Relaxed structures from a DFT study of these cases:
- an O vacancy with added 2 H near the interface of amorphous Al2O3 on amorphous InGaZnO4
- an O vacancy near the interface of amorphous Al2O3 on amorphous InGaZnO4

They can include metastable forms and reference structures, such as a clean host or a free molecule. Learned potentials proposed many of the starting structures, and made any amorphous part.

A periodic cell (Al52Ga20H2In20O157Zn20, charge +2), relaxed in r2SCAN:
271
Lattice="11 0 0 0 11 0 0 0 25.6374" pbc="T T T"
Ga 8.318 3.625 0.173
O 7.774 9.547 0.256
O 0.422 9.823 0.331
In 2.595 3.919 0.488
Zn 3.408 0.566 0.686
O 5.852 7.189 0.711
H 5.622 0.362 0.936
In 10.841 5.961 0.99
In 3.723 7.325 1.025
Zn 7.912 0.558 1.064
O 8.929 5.129 1.125
Ga 5.82 5.247 1.069
In 9.54 8.993 1.116
O 5.906 3.214 1.165
O 1.522 7.476 1.245
O 3.948 5.286 1.306
O 9.006 2.403 1.528
Zn 10.954 2.796 1.632
O 0.43 0.878 1.734
O 3.061 2.207 1.677
O 5.995 0.352 1.87
Zn 1.773 10.042 1.857
O 0.85 4.423 2.154
H 1.437 7.259 2.243
Ga 5.859 2.089 2.546
O 9.751 7.393 2.5
O 8.888 10.534 2.556
O 6.413 5.56 2.887
Zn 8.446 5.738 2.968
O 4.274 7.729 3.014
Ga 10.481 0.242 3.191
O 0.499 9.646 3.433
In 4.117 9.852 3.406
Ga 2.87 1.993 3.49
Zn 8.874 2.766 3.498
O 1.231 6.738 3.617
O 7.21 1.863 3.753
O 4.659 2.571 3.874
Ga 1.35 4.838 3.923
Ga 10.816 7.898 3.945
Zn 5.05 4.65 4.003
O 9.29 4.463 4.229
In 6.098 7.408 4.217
O 6.041 9.503 4.165
O 2.875 0.362 4.296
O 1.619 2.979 4.334
Zn 3.048 7.029 4.414
In 7.566 10.879 4.428
O 10.102 1.448 4.481
O 3.233 5.097 4.51
O 7.955 6.931 5.003
O 3.049 8.793 5.147
Zn 1.591 10.044 5.075
O 6.206 4.125 5.509
Ga 5.675 2.344 5.563
Zn 0.069 2.83 5.634
O 10.723 8.051 5.718
O 0.813 4.89 5.795
O 8.928 10.112 5.77
In 8.267 4.976 5.95
O 5.051 6.796 6
O 6.62 0.881 6.059
In 2.726 3.994 6.34
O 4.077 2.28 6.55
Zn 0.328 6.485 6.747
In 8.755 8.203 6.7
O 0.947 10.666 6.78
In 3.99 8.278 6.981
In 9.916 0.444 7.052
Zn 2.735 0.852 7.055
O 1.431 2.499 7.146
O 9.672 2.568 7.08
Zn 5.619 5.373 7.355
O 9.44 6.227 7.356
O 4.19 10.357 7.372
O 1.832 7.585 7.59
O 7.406 4.457 7.786
O 6.977 8.761 7.768
In 6.363 10.817 7.818
Ga 0.896 9.176 7.909
O 3.952 4.49 7.952
O 10.155 8.886 8.449
O 8.358 0.373 8.477
In 8.014 2.579 8.549
Ga 4.321 2.707 8.522
O 5.998 1.908 8.63
In 0.212 3.077 8.778
Zn 8.522 5.54 9.014
O 3.267 1.157 9.066
O 4.206 8.286 9.092
O 10.857 1.008 9.247
O 5.89 6.086 9.243
Ga 3.846 10.179 9.29
O 1.943 9.711 9.38
O 9.434 3.856 9.641
Zn 2.258 7.517 9.58
In 6.316 8.121 9.67
O 5.639 10.418 9.913
Zn 1.566 0.537 9.968
O 1.643 3.916 10
Ga 9.979 7.946 10.083
O 8.303 7.095 10.197
O 4.483 3.404 10.356
Ga 4.693 5.268 10.355
O 0.461 6.927 10.364
In 9.32 0.229 10.472
Zn 5.961 1.415 10.566
O 7.894 1.782 10.665
O 3.184 6.36 10.787
Ga 2.826 3.013 11.18
O 9.741 9.37 11.276
O 2.085 1.396 11.576
In 1.183 5.344 11.62
In 9.137 3.068 11.718
O 3.428 9.346 11.775
O 5.423 5.903 12.015
Zn 7.503 6.387 11.987
Ga 4.234 7.493 11.968
O 5.935 8.438 11.97
O 5.158 1.234 12.272
O 10.974 3.653 12.296
Zn 5.063 10.318 12.312
O 10.069 1.015 12.402
O 8.123 4.68 12.471
O 2.798 4.192 12.565
Ga 0.86 1.252 12.914
Ga 9.816 8.952 13.092
O 8.319 7.794 13.245
Ga 2.302 9.124 13.257
Zn 4.339 4.861 13.433
O 0.554 8.286 13.386
O 3.249 7.368 13.488
O 0.542 5.625 13.637
Ga 5.956 2.025 13.684
O 7.826 2.208 13.736
Ga 6.702 8.463 13.805
O 1.506 10.761 13.8
O 5.88 3.829 14.012
Al 0.042 4.001 14.101
Al 7.727 4.107 14.091
O 6.27 10.221 14.055
O 0.734 2.35 14.351
Al 0.644 7.008 14.633
O 9.53 10.018 14.563
In 9.321 1.131 14.8
O 9.401 3.821 14.876
O 7.447 5.62 15.065
O 3.098 9.266 15.063
O 5.723 7.639 15.234
O 4.121 5.715 15.322
Al 3.632 7.539 15.306
O 5.342 1.473 15.377
Al 1.912 10.474 15.54
O 10.208 7.288 15.601
O 1.972 6.792 15.725
Al 6.193 10.948 15.668
O 3.052 3.395 15.762
Al 5.809 5.745 15.847
O 0.675 4.257 15.99
Al 2.452 5.058 16.048
Al 8.653 6.529 16.043
Al 1.382 2.509 16.062
Al 9.829 9.03 16.054
O 7.837 0.342 16.223
O 2.231 0.992 16.278
O 8.179 8.291 16.328
O 0.482 9.702 16.334
Al 4.593 2.791 16.38
O 10.5 1.89 16.54
Al 9.781 3.596 16.694
O 5.725 4.144 16.779
O 5.539 9.779 16.805
Al 6.522 8.253 16.944
O 8.931 5.188 17.206
O 8.053 2.851 17.264
O 3.958 7.688 17.286
O 6.645 6.429 17.39
Al 7.262 4.377 17.63
O 2.754 10.195 17.738
Al 7.896 1.185 17.777
O 2.511 5.222 17.824
O 4.284 1.961 17.895
Al 4.2 9.33 17.857
O 1.542 2.595 18.032
Al 1.008 9.606 18.04
Al 2.638 1.061 18.116
Al 2.732 6.887 18.319
O 10.329 3.545 18.502
O 1.376 7.97 18.54
O 10.185 9.113 18.508
Al 10.877 1.801 18.612
O 6.481 0.568 18.654
Al 1.173 4.312 18.652
O 6.77 8.543 18.725
O 0.865 0.216 18.814
O 9.306 0.836 18.775
O 0.143 5.759 18.94
Al 9.466 5.07 19.235
Al 7.222 6.826 19.159
O 7.465 4.788 19.344
Al 10.713 7.465 19.268
Al 5.104 1.556 19.436
O 8.961 6.863 19.351
Al 9.484 10.304 19.63
O 4.583 9.376 19.657
Al 6.401 10.015 19.786
O 3.364 0.92 19.883
O 3.457 6.771 19.945
O 1.936 4.233 20.328
O 0.464 1.921 20.428
O 5.954 2.871 20.415
O 5.963 6.445 20.371
O 8.009 10.168 20.522
Al 0.984 0.205 20.691
Al 6.165 4.686 20.789
Al 4.844 7.798 20.758
O 5.61 0.405 20.903
O 2.105 9.777 20.864
Al 3.782 10.512 20.94
O 9.758 4.7 20.963
O 0.134 7.509 20.999
Al 2.966 5.49 21.057
O 10.466 10.354 21.055
Al 1.337 2.992 21.447
O 6.186 8.812 21.531
Al 6.564 1.758 21.73
O 4.399 4.616 21.67
Al 0.063 5.789 21.795
Al 1.704 8.161 21.753
O 3.625 8.214 22.057
Al 7.628 9.58 22.135
O 8.239 2.298 22.23
O 1.831 6.276 22.151
O 7.193 4.864 22.316
Al 8.87 4.152 22.412
O 0.998 0.467 22.529
O 2.724 2.432 22.483
O 0.477 3.957 22.606
Al 10.651 10.194 22.826
O 3.91 10.903 22.766
Al 4.152 3.375 22.91
O 9.113 9.05 22.966
O 7.113 0.087 23.102
O 5.609 2.363 23.12
O 9.837 5.968 23.086
Al 2.494 0.829 23.274
O 0.83 8.854 23.287
Al 8.465 1.326 23.724
Al 6.612 5.79 23.732
O 5.048 6.469 23.72
Al 4.212 7.961 23.676
Al 9.329 7.461 23.76
Al 5.389 10.858 23.782
O 9.96 0.407 24.196
O 9.325 3.615 24.174
O 7.639 7.187 24.242
Al 0.106 3.842 24.277
O 5.428 9.161 24.34
O 4.063 3.475 24.677
O 2.11 0.499 24.93
O 2.893 8.099 24.873
Al 5.689 2.615 25.021
Al 1.104 8.407 25.003
O 7.498 1.896 25.124
O 6.714 4.582 25.07
O 5.036 0.852 25.218
O 1.041 5.052 25.162
O 10.382 7.612 25.232
O 0.518 2.502 25.349
Al 6.687 8.303 25.281
Al 0.401 0.684 25.453

A periodic cell (Al52Ga20H2In20O157Zn20, charge +2), relaxed in r2SCAN:
271
Lattice="11 0 0 0 11 0 0 0 25.6374" pbc="T T T"
Ga 8.349 3.615 0.227
O 7.61 9.438 0.28
O 0.382 9.865 0.332
In 2.583 3.936 0.435
Zn 6.812 0.159 0.617
Zn 3.642 0.624 0.651
O 5.798 7.106 0.693
In 10.792 5.994 0.99
In 3.686 7.316 1.046
Ga 5.788 5.191 1.089
O 8.832 5.261 1.053
In 9.462 9.074 1.13
O 5.878 3.157 1.183
O 1.492 7.479 1.222
O 3.916 5.271 1.338
H 3.167 9.955 1.438
O 3.033 2.233 1.605
O 9.156 2.607 1.572
Zn 0.047 2.845 1.641
O 0.45 0.903 1.754
Zn 1.652 10.225 1.926
O 5.358 0.244 2.067
O 0.874 4.502 2.163
H 1.399 7.325 2.227
Ga 5.756 1.992 2.546
O 9.739 7.424 2.504
O 8.854 10.466 2.62
O 6.393 5.55 2.906
Zn 8.46 5.731 2.951
O 4.298 7.878 2.986
Ga 10.398 0.285 3.161
Ga 2.843 2.021 3.404
Zn 8.796 2.788 3.459
O 0.465 9.69 3.457
O 1.254 6.818 3.636
In 4.388 9.932 3.568
O 7.166 1.815 3.683
O 2.765 0.237 3.834
O 4.603 2.576 3.896
Ga 1.379 4.9 3.913
Ga 10.796 7.942 3.945
Zn 5.034 4.622 4.015
O 9.27 4.461 4.236
In 6.132 7.346 4.24
O 1.648 2.993 4.333
O 6.219 9.418 4.34
Zn 3.072 7.12 4.391
In 7.667 10.902 4.441
O 10.049 1.477 4.475
O 3.236 5.167 4.507
O 7.983 6.907 5.045
Zn 1.626 10.074 5.034
O 3.137 8.884 5.169
O 6.193 4.099 5.525
Ga 5.648 2.327 5.57
Zn 0.024 2.87 5.593
O 10.734 8.064 5.728
O 0.804 4.894 5.764
O 8.963 10.137 5.848
O 6.604 0.867 6.036
In 8.286 4.968 5.97
O 5.055 6.792 6.011
In 2.717 3.967 6.295
O 4.036 2.227 6.54
Zn 0.34 6.486 6.73
In 8.765 8.209 6.712
O 0.999 10.675 6.758
In 4.029 8.284 7.008
In 9.952 0.469 7.095
O 1.396 2.51 7.133
O 9.661 2.591 7.088
Zn 2.678 0.861 7.162
Zn 5.617 5.363 7.358
O 9.469 6.231 7.378
O 4.203 10.368 7.406
O 1.861 7.584 7.575
O 7.409 4.478 7.798
O 6.983 8.763 7.79
In 6.375 10.82 7.816
O 3.942 4.469 7.907
Ga 0.916 9.169 7.875
O 10.18 8.903 8.448
O 8.355 0.392 8.493
Ga 4.315 2.713 8.514
O 5.993 1.918 8.613
In 8.007 2.595 8.555
In 0.21 3.096 8.775
Zn 8.543 5.55 9.023
O 3.26 1.176 9.102
O 4.216 8.29 9.12
O 10.861 1.012 9.236
O 5.879 6.088 9.247
Ga 3.856 10.18 9.318
O 1.948 9.716 9.364
Zn 2.262 7.516 9.574
O 9.437 3.863 9.652
In 6.328 8.12 9.685
O 5.644 10.438 9.934
Zn 1.552 0.517 9.996
O 1.645 3.918 10.001
Ga 9.994 7.96 10.077
O 8.315 7.106 10.204
O 4.486 3.414 10.347
Ga 4.702 5.274 10.379
O 0.47 6.933 10.363
In 9.31 0.243 10.473
Zn 5.955 1.435 10.562
O 7.884 1.802 10.672
O 3.186 6.365 10.795
Ga 2.83 3.009 11.173
O 9.749 9.384 11.271
O 2.079 1.399 11.584
In 1.193 5.347 11.622
In 9.139 3.077 11.723
O 3.427 9.364 11.772
O 5.428 5.917 12.029
Zn 7.516 6.399 11.997
Ga 4.233 7.507 11.97
O 5.934 8.449 11.972
O 5.153 1.253 12.272
O 10.975 3.664 12.301
Zn 5.073 10.334 12.299
O 10.07 1.027 12.391
O 8.126 4.69 12.476
O 2.809 4.19 12.558
Ga 0.856 1.262 12.922
Ga 9.819 8.966 13.086
O 8.319 7.812 13.245
Ga 2.304 9.14 13.26
Zn 4.339 4.866 13.44
O 0.554 8.296 13.385
O 3.249 7.386 13.489
O 0.558 5.631 13.641
Ga 5.957 2.035 13.684
O 7.827 2.217 13.739
Ga 6.7 8.478 13.805
O 1.499 10.77 13.808
O 5.883 3.839 14.017
Al 0.042 4.012 14.105
Al 7.729 4.117 14.095
O 6.272 10.236 14.054
O 0.73 2.36 14.357
Al 0.646 7.018 14.631
O 9.532 10.034 14.556
In 9.319 1.145 14.812
O 9.402 3.83 14.879
O 7.449 5.633 15.066
O 3.095 9.278 15.067
O 5.725 7.652 15.234
O 4.121 5.726 15.321
Al 3.631 7.551 15.309
O 5.343 1.484 15.378
O 10.206 7.297 15.593
Al 1.907 10.482 15.55
O 1.972 6.803 15.728
Al 6.193 10.96 15.669
O 3.051 3.406 15.763
Al 5.811 5.757 15.846
O 0.674 4.266 15.996
Al 2.451 5.069 16.049
Al 8.652 6.541 16.049
Al 9.829 9.04 16.04
Al 1.38 2.519 16.067
O 7.837 0.35 16.227
O 2.228 1.002 16.281
O 8.183 8.306 16.334
O 0.475 9.71 16.344
Al 4.594 2.803 16.38
O 10.5 1.899 16.545
Al 9.784 3.606 16.699
O 5.726 4.157 16.779
O 5.537 9.79 16.803
Al 6.522 8.266 16.945
O 8.933 5.197 17.206
O 8.054 2.859 17.266
O 3.959 7.699 17.284
O 6.651 6.442 17.387
Al 7.264 4.386 17.63
O 2.75 10.204 17.739
Al 7.898 1.192 17.783
O 2.511 5.23 17.825
O 4.285 1.97 17.894
Al 4.199 9.341 17.856
O 1.541 2.603 18.037
Al 2.638 1.072 18.119
Al 1.004 9.614 18.054
Al 2.736 6.895 18.319
O 10.329 3.554 18.508
O 1.382 7.976 18.55
O 10.198 9.121 18.535
Al 10.879 1.811 18.623
O 6.48 0.571 18.654
Al 1.173 4.322 18.654
O 6.759 8.55 18.727
O 0.863 0.225 18.827
O 9.307 0.848 18.784
O 0.145 5.77 18.942
Al 9.469 5.083 19.237
Al 7.225 6.838 19.16
O 7.468 4.804 19.34
O 8.964 6.875 19.349
Al 10.717 7.474 19.28
Al 5.109 1.564 19.434
Al 9.495 10.318 19.641
O 4.578 9.387 19.659
Al 6.4 10.025 19.793
O 3.369 0.929 19.876
O 3.473 6.772 19.937
O 1.938 4.238 20.328
O 0.463 1.927 20.441
O 5.971 2.881 20.391
O 5.977 6.461 20.385
O 8.014 10.161 20.511
Al 0.974 0.212 20.712
Al 6.17 4.692 20.778
Al 4.848 7.808 20.761
O 5.623 0.421 20.909
O 2.089 9.778 20.861
Al 3.759 10.517 20.923
O 9.759 4.717 20.966
Al 2.97 5.498 21.048
O 0.125 7.51 21.016
O 10.454 10.37 21.083
Al 1.345 2.997 21.451
O 6.179 8.843 21.54
Al 6.593 1.776 21.714
O 4.404 4.622 21.654
Al 0.066 5.788 21.811
Al 1.69 8.168 21.77
O 3.613 8.209 22.051
Al 7.652 9.586 22.128
O 8.265 2.297 22.219
O 1.836 6.276 22.15
O 7.203 4.846 22.302
Al 8.878 4.134 22.403
O 2.731 2.433 22.479
O 1.013 0.465 22.55
O 0.474 3.957 22.605
O 3.895 10.906 22.736
Al 4.162 3.375 22.888
Al 10.649 10.201 22.854
O 9.108 9.034 22.983
O 7.143 0.085 23.097
O 5.645 2.417 23.081
O 9.856 5.946 23.123
Al 2.502 0.837 23.301
O 0.827 8.856 23.312
Al 6.599 5.731 23.723
O 5.054 6.458 23.712
Al 4.167 7.923 23.672
Al 5.405 10.803 23.664
Al 8.514 1.389 23.762
Al 9.322 7.444 23.775
O 9.984 0.421 24.187
O 9.316 3.555 24.174
O 7.628 7.126 24.217
Al 0.092 3.849 24.276
O 5.393 9.127 24.306
O 4.074 3.46 24.658
O 2.869 8.066 24.875
O 2.184 0.505 24.974
Al 5.751 2.667 24.978
Al 1.083 8.428 25.05
O 5.207 0.822 25.115
O 6.676 4.51 25.058
O 7.513 1.888 25.166
O 0.998 5.075 25.163
Al 6.603 8.175 25.219
O 0.574 2.515 25.327
O 10.33 7.663 25.259
Al 0.438 0.704 25.445

A periodic cell (Al52Ga20H2In20O157Zn20, charge +2), relaxed in r2SCAN:
271
Lattice="11 0 0 0 11 0 0 0 25.6374" pbc="T T T"
Ga 8.317 3.615 0.268
O 7.608 9.438 0.276
O 0.379 9.862 0.329
In 2.578 3.932 0.43
Zn 6.821 0.166 0.587
Zn 3.644 0.618 0.651
O 5.795 7.109 0.692
In 10.791 5.996 0.99
In 3.681 7.317 1.039
Ga 5.782 5.197 1.085
O 8.831 5.256 1.058
In 9.46 9.073 1.122
O 5.897 3.16 1.182
O 1.488 7.479 1.221
O 3.911 5.271 1.331
H 3.167 9.948 1.428
O 3.044 2.233 1.603
O 9.159 2.598 1.58
Zn 0.048 2.843 1.651
O 0.457 0.901 1.756
Zn 1.655 10.212 1.922
O 5.362 0.24 2.058
O 0.877 4.502 2.158
H 1.399 7.321 2.225
Ga 5.76 1.986 2.54
O 9.741 7.422 2.499
O 8.863 10.457 2.621
O 6.391 5.548 2.903
Zn 8.459 5.737 2.962
O 4.297 7.876 2.981
Ga 10.404 0.278 3.162
Ga 2.848 2.016 3.4
Zn 8.799 2.779 3.47
O 0.473 9.685 3.456
O 1.255 6.814 3.633
In 4.394 9.93 3.562
O 7.168 1.806 3.679
O 2.771 0.232 3.829
O 4.608 2.571 3.892
Ga 1.382 4.896 3.91
Ga 10.798 7.94 3.941
Zn 5.037 4.615 4.013
O 9.273 4.456 4.235
In 6.13 7.341 4.237
O 1.649 2.988 4.326
O 6.222 9.411 4.337
Zn 3.073 7.117 4.386
In 7.669 10.895 4.437
O 10.055 1.469 4.477
O 3.238 5.163 4.504
O 7.985 6.897 5.033
Zn 1.635 10.071 5.032
O 3.143 8.879 5.166
O 6.197 4.091 5.52
Ga 5.65 2.32 5.566
Zn 0.028 2.864 5.592
O 10.732 8.057 5.724
O 0.807 4.888 5.761
O 8.964 10.131 5.846
O 6.605 0.859 6.032
In 8.287 4.961 5.969
O 5.059 6.786 6.01
In 2.719 3.962 6.293
O 4.037 2.221 6.536
Zn 0.339 6.48 6.727
In 8.765 8.203 6.709
O 1 10.67 6.754
In 4.032 8.279 7.005
In 9.953 0.464 7.093
O 1.397 2.505 7.13
O 9.66 2.586 7.084
Zn 2.68 0.855 7.159
Zn 5.618 5.359 7.359
O 9.467 6.224 7.375
O 4.204 10.363 7.403
O 1.862 7.578 7.569
O 7.408 4.472 7.797
O 6.982 8.755 7.786
In 6.375 10.814 7.812
O 3.943 4.464 7.904
Ga 0.916 9.163 7.87
O 10.18 8.896 8.443
O 8.355 0.386 8.489
Ga 4.316 2.708 8.512
O 5.993 1.911 8.61
In 8.007 2.588 8.553
In 0.209 3.091 8.773
Zn 8.542 5.545 9.022
O 3.259 1.17 9.099
O 4.215 8.285 9.117
O 10.861 1.006 9.23
O 5.878 6.082 9.247
Ga 3.855 10.174 9.316
O 1.948 9.71 9.359
O 9.436 3.857 9.648
Zn 2.261 7.51 9.569
In 6.327 8.115 9.684
O 5.645 10.432 9.929
Zn 1.551 0.51 9.992
O 1.645 3.912 9.996
Ga 9.993 7.955 10.073
O 8.315 7.101 10.2
O 4.485 3.408 10.344
Ga 4.701 5.268 10.379
O 0.469 6.926 10.356
In 9.309 0.238 10.469
Zn 5.954 1.427 10.56
O 7.883 1.796 10.668
O 3.184 6.36 10.791
Ga 2.828 3.002 11.169
O 9.749 9.378 11.265
O 2.076 1.392 11.58
In 1.192 5.342 11.617
In 9.137 3.071 11.721
O 3.423 9.359 11.77
O 5.424 5.912 12.028
Zn 7.513 6.393 11.995
Ga 4.229 7.502 11.967
O 5.93 8.444 11.969
O 5.149 1.247 12.269
O 10.973 3.661 12.294
Zn 5.067 10.329 12.302
O 10.069 1.022 12.388
O 8.12 4.683 12.469
O 2.806 4.185 12.553
Ga 0.855 1.254 12.921
Ga 9.815 8.959 13.08
O 8.315 7.807 13.239
Ga 2.3 9.135 13.259
Zn 4.335 4.86 13.438
O 0.55 8.29 13.38
O 3.245 7.38 13.485
O 0.555 5.627 13.635
Ga 5.951 2.029 13.684
O 7.823 2.21 13.735
Ga 6.696 8.471 13.803
O 1.496 10.764 13.81
O 5.88 3.833 14.012
Al 0.041 4.007 14.099
Al 7.725 4.111 14.09
O 6.266 10.229 14.052
O 0.734 2.359 14.349
O 9.526 10.027 14.549
Al 0.641 7.012 14.627
In 9.312 1.137 14.809
O 9.4 3.825 14.871
O 7.445 5.626 15.06
O 3.091 9.27 15.065
O 5.72 7.644 15.229
O 4.116 5.719 15.317
Al 3.626 7.543 15.306
O 5.338 1.478 15.377
O 10.199 7.29 15.587
Al 1.906 10.474 15.555
O 1.966 6.796 15.724
Al 6.187 10.953 15.669
O 3.048 3.4 15.761
Al 5.806 5.748 15.841
O 0.669 4.261 15.99
Al 2.447 5.063 16.046
Al 8.645 6.535 16.046
Al 9.822 9.034 16.032
Al 1.377 2.514 16.062
O 7.833 0.341 16.222
O 2.226 0.999 16.278
O 8.176 8.3 16.328
O 0.467 9.704 16.341
Al 4.588 2.794 16.382
O 10.497 1.893 16.535
Al 9.78 3.598 16.691
O 5.721 4.148 16.774
O 5.53 9.78 16.798
Al 6.516 8.257 16.941
O 8.929 5.189 17.201
O 8.051 2.851 17.254
O 3.951 7.689 17.278
O 6.647 6.432 17.381
Al 7.259 4.375 17.624
O 2.74 10.197 17.728
Al 7.892 1.185 17.778
O 2.507 5.223 17.822
Al 4.188 9.331 17.849
O 4.281 1.965 17.898
O 1.535 2.599 18.033
Al 2.632 1.068 18.117
Al 0.995 9.608 18.052
Al 2.727 6.889 18.316
O 10.325 3.549 18.501
O 10.191 9.117 18.538
O 6.475 0.563 18.644
Al 10.874 1.806 18.619
Al 1.166 4.318 18.649
O 1.376 7.973 18.551
O 6.751 8.538 18.722
O 0.856 0.22 18.822
O 9.303 0.844 18.776
O 0.139 5.769 18.924
Al 9.464 5.082 19.219
Al 7.215 6.827 19.157
O 7.464 4.789 19.335
O 8.954 6.869 19.34
Al 10.708 7.47 19.278
Al 5.107 1.557 19.44
O 4.565 9.372 19.649
Al 9.487 10.317 19.639
Al 6.388 10.013 19.782
O 3.347 0.927 19.875
O 3.46 6.764 19.934
O 1.923 4.237 20.328
O 0.455 1.923 20.436
O 5.979 2.852 20.413
O 5.965 6.441 20.375
O 8.002 10.164 20.503
Al 0.972 0.208 20.706
Al 6.165 4.668 20.775
Al 4.842 7.796 20.753
O 5.591 0.399 20.887
O 9.762 4.728 20.95
O 2.083 9.771 20.859
Al 3.756 10.514 20.915
Al 2.962 5.492 21.047
O 0.113 7.501 21.018
O 10.448 10.37 21.081
Al 1.337 2.99 21.448
O 6.178 8.825 21.525
O 4.396 4.616 21.648
Al 6.605 1.716 21.748
Al 0.06 5.782 21.808
Al 1.682 8.167 21.766
O 3.606 8.198 22.047
Al 7.633 9.604 22.125
O 8.277 2.318 22.203
O 1.825 6.269 22.153
O 7.201 4.853 22.298
Al 8.876 4.151 22.378
O 1.008 0.468 22.544
O 2.723 2.435 22.482
O 0.452 3.942 22.603
O 3.884 10.901 22.733
Al 4.161 3.371 22.884
Al 10.636 10.212 22.853
O 7.087 0.111 23.036
O 9.092 9.045 22.988
O 5.646 2.425 23.084
O 9.834 5.917 23.129
Al 2.496 0.835 23.296
O 0.813 8.858 23.305
Al 6.593 5.733 23.717
O 5.045 6.453 23.716
Al 4.161 7.92 23.667
Al 5.393 10.802 23.66
Al 8.632 1.57 23.8
Al 9.313 7.442 23.764
O 10.002 0.455 24.197
O 9.313 3.473 24.174
O 7.622 7.125 24.214
Al 0.094 3.841 24.278
O 5.387 9.125 24.303
O 4.072 3.461 24.657
O 2.861 8.066 24.869
O 2.187 0.502 24.971
Al 5.747 2.665 24.969
Al 1.075 8.428 25.04
O 5.203 0.823 25.111
O 6.679 4.515 25.055
O 7.511 1.894 25.17
O 0.988 5.077 25.157
O 10.325 7.658 25.249
Al 6.598 8.176 25.215
O 0.591 2.52 25.337
Al 0.449 0.704 25.453
